Relaxed crystal structures

K2ZrGe2O7 (C2/c), relaxed in LDA:
{"group": "C2/c", "cell": {"a": 9.885, "b": 5.468, "c": 12.67, "beta": 105.2}, "sites": [["K", "8f", 0.1508, 0.206, 0.681], ["Zr", "4c", 0.25, 0.25, 0], ["Ge", "8f", 0.0365, 0.2841, 0.3786], ["O", "4e", 0, 0.1313, 0.25], ["O", "8f", 0.1228, 0.4442, 0.8678], ["O", "8f", 0.1277, 0.3506, 0.1025], ["O", "8f", 0.1319, 0.0627, 0.4632]]}
